Relaxed surfaces of TiC2V2Au2 (R-3m)

Miller indices refer to the conventional cell with roughly a = 3.0 Å, c = 34.0 Å. A slab's termination, or an adsorbate's site, needn't be the most stable one. Unless it was free, the lattice is the bulk crystal's, which may come from another functional.

A (0001) slab (2 Au, 2 C, 1 Ti and 2 V atoms), relaxed in r2SCAN:
7
Lattice="3.0126 0 0 -1.5063 2.609 0 0 0 23.5957" pbc="T T F"
Au 0 0 7.369
V 0 1.739 9.517
C 1.506 0.87 10.48
Ti 0 0 11.798
C 0 1.739 13.116
V 1.506 0.87 14.079
Au 0 0 16.227
